Relaxed structures: P4/mmm TiAl(110) on C2/m As2Te3(100)

5 cells of TiAl(110) on 2 of As2Te3(100), with [001] along [010]; the film is strained by +1.0% and −1.0% in the plane and +0.1% along its normal. The learned potential PET-MAD placed the film on the substrate, for up to three pairs of terminations. DFT then relaxed up to 6 Å on each side of the interface, with the rest of the substrate held and the rest of the film rigid, and the same atoms of each slab alone.

The strained slab of P4/mmm TiAl(110) alone (30 Al and 30 Ti atoms), relaxed in r2SCAN+rVV10:
60
Lattice="4.0217 0 0 0 20.045 0 0 0 23.04" pbc="T T F"
Ti 0.043 1.55 6.612
Al 2.054 3.555 6.603
Ti 0.043 5.559 6.612
Al 2.054 7.564 6.603
Ti 0.043 9.569 6.611
Al 2.054 11.573 6.603
Ti 0.043 13.578 6.612
Al 2.054 15.583 6.603
Ti 0.043 17.587 6.612
Al 2.054 19.591 6.603
Al 2.054 1.551 8.515
Al 2.054 5.56 8.515
Al 2.054 9.569 8.515
Al 2.054 13.578 8.515
Al 2.054 17.587 8.515
Ti 0.044 3.556 8.579
Ti 0.044 7.564 8.579
Ti 0.044 11.574 8.579
Ti 0.044 15.583 8.579
Ti 0.044 19.592 8.579
Ti 0.044 1.552 10.544
Al 2.055 3.556 10.528
Ti 0.044 5.561 10.544
Al 2.055 7.565 10.528
Ti 0.044 9.57 10.544
Al 2.055 11.574 10.528
Ti 0.044 13.579 10.544
Al 2.055 15.583 10.528
Ti 0.044 17.588 10.544
Al 2.055 19.592 10.528
Al 2.054 1.552 12.498
Ti 0.045 3.556 12.496
Al 2.054 5.561 12.498
Ti 0.045 7.565 12.496
Al 2.054 9.57 12.498
Ti 0.045 11.574 12.496
Al 2.054 13.579 12.498
Ti 0.045 15.583 12.496
Al 2.054 17.588 12.498
Ti 0.045 19.592 12.496
Ti 0.043 1.551 14.46
Al 2.054 3.556 14.501
Ti 0.043 5.56 14.46
Al 2.054 7.565 14.501
Ti 0.043 9.569 14.46
Al 2.054 11.574 14.501
Ti 0.043 13.578 14.46
Al 2.054 15.583 14.501
Ti 0.043 17.587 14.46
Al 2.054 19.592 14.501
Al 2.05 1.551 16.431
Ti 0.04 3.553 16.433
Al 2.05 5.56 16.431
Ti 0.04 7.562 16.433
Al 2.05 9.569 16.431
Ti 0.04 11.571 16.433
Al 2.05 13.578 16.431
Ti 0.04 15.58 16.433
Al 2.05 17.587 16.431
Ti 0.04 19.589 16.433
